Relaxed structures from a DFT study of these cases:
- bulk tetragonal (P4mm) KNbO3; stress-free
- bulk fcc Pd; stress-free
- a shorted capacitor of tetragonal (P4mm) KNbO3 (001) between Pd(001) electrodes; 17 cation planes thick, ending in KO, fcc Pd strained to fit the film, abrupt single-domain model

They can include metastable forms, forms that only their symmetry keeps from distorting, and reference structures, such as a clean host or a free molecule. Many lattices were held, and may come from another functional. Learned potentials proposed many of the starting structures, and made any amorphous part.

A periodic stack of film and electrode (9 K, 8 Nb, 25 O and 10 Pd atoms), relaxed in r2SCAN+rVV10 with its third lattice vector free:
52
Lattice="3.9696 0 0 0 3.9696 0 0 0 44.5028" pbc="T T T"
K 0 0 0.183
O 1.985 0 1.925
O 0 1.985 1.925
Nb 1.985 1.985 1.992
O 1.985 1.985 3.89
K 0 0 3.978
O 1.985 0 5.918
O 0 1.985 5.918
Nb 1.985 1.985 6.032
O 1.985 1.985 7.923
K 0 0 7.994
O 1.985 0 9.948
O 0 1.985 9.948
Nb 1.985 1.985 10.066
K 0 0 12.025
O 1.985 1.985 11.957
O 1.985 0 13.982
O 0 1.985 13.982
Nb 1.985 1.985 14.1
O 1.985 1.985 15.99
K 0 0 16.058
O 1.985 0 18.013
O 0 1.985 18.013
Nb 1.985 1.985 18.131
O 1.985 1.985 20.021
K 0 0 20.09
O 1.985 0 22.042
O 0 1.985 22.042
Nb 1.985 1.985 22.161
K 0 0 24.118
O 1.985 1.985 24.051
O 1.985 0 26.074
O 0 1.985 26.074
Nb 1.985 1.985 26.193
K 0 0 28.136
O 1.985 1.985 28.082
O 1.985 0 30.096
O 0 1.985 30.096
Nb 1.985 1.985 30.232
K 0 0 31.969
O 1.985 1.985 32.117
Pd 1.985 1.985 34.3
Pd 0 0 34.713
Pd 1.985 0 36.444
Pd 0 1.985 36.444
Pd 0 0 38.332
Pd 1.985 1.985 38.339
Pd 1.985 0 40.229
Pd 0 1.985 40.229
Pd 0 0 41.962
Pd 1.985 1.985 42.391
O 1.985 1.985 44.375
